Relaxed crystal structures

KNi2In9 (P6/mmm), relaxed in PBEsol:
{"group": "P6/mmm", "cell": {"a": 8.726, "c": 4.275}, "sites": [["K", "1a", 0, 0, 0], ["Ni", "2c", "1/3", "2/3", 0], ["In", "3f", 0.5, 0, 0], ["In", "6m", 0.2089, 0.4178, 0.5]]}
